Relaxed structures: Cu3Sb with Pt on 4 of 18 Cu sites and Bi on 1 of 6 Sb sites

The cell and atoms relaxed within their starting symmetry. The learned potential PET-MAD chose the sites of any additives.

The crystal (BiCu14Pt4Sb5), relaxed in r2SCAN:
24
Lattice="6.8216 -0.1398 0.2447 2.812 6.3567 0.0542 1.2168 1.2902 8.5723" pbc="T T T"
Cu 6.275 1.288 0.521
Cu 7.24 5.801 0.834
Sb 4.178 5.817 1.167
Pt 2.199 4.018 1.36
Sb 4.107 2.083 1.899
Cu 6.375 3.657 2.033
Cu 1.056 1.786 2.226
Cu 8.694 6.342 2.779
Pt 5.981 6.218 3.157
Cu 4.402 4.077 3.567
Cu 5.991 2.179 4.074
Sb 8.077 3.967 4.168
Cu 3.525 2.006 4.785
Sb 3.892 6.863 4.791
Cu 7.829 6.388 5.132
Cu 5.803 4.9 5.477
Pt 3.152 4.491 5.852
Cu 1.72 2.38 6.476
Bi 5.595 2.365 6.825
Pt 6.324 6.909 7.266
Cu 10.358 6.581 7.814
Cu 4.971 4.757 7.851
Sb 8.103 4.945 7.936
Cu 3.159 3.121 8.327
